Relaxed crystal structures

CdAu2GeTe2Se2 (C2), relaxed in r2SCAN+rVV10:
{"group": "C2", "cell": {"a": 13.466, "b": 6.368, "c": 5.551, "beta": 111.63}, "sites": [["Au", "4c", 0.2589, 0, 0.2531], ["Cd", "2a", 0, 0.7045, 0], ["Ge", "2b", 0, 0.2111, 0.5], ["Te", "4c", 0.1311, 0.9175, 0.7884], ["Se", "4c", 0.1125, 0.3915, 0.3206]]}

Ag2CdSnTe2Se2 (C2), relaxed in r2SCAN+rVV10:
{"group": "C2", "cell": {"a": 13.997, "b": 6.205, "c": 6.182, "beta": 115.49}, "sites": [["Ag", "4c", 0.2495, 0, 0.2809], ["Cd", "2a", 0, 0.5072, 0], ["Sn", "2b", 0, 0.0327, 0.5], ["Te", "4c", 0.1328, 0.7691, 0.8702], ["Se", "4c", 0.1208, 0.2571, 0.3701]]}

CdAu2SnTe2Se2 (C2), relaxed in r2SCAN+rVV10:
{"group": "C2", "cell": {"a": 13.952, "b": 6.617, "c": 5.397, "beta": 110.77}, "sites": [["Au", "4c", 0.2622, 0, 0.2577], ["Cd", "2a", 0, 0.7258, 0], ["Sn", "2b", 0, 0.2285, 0.5], ["Te", "4c", 0.1334, 0.9204, 0.793], ["Se", "4c", 0.115, 0.4207, 0.2994]]}
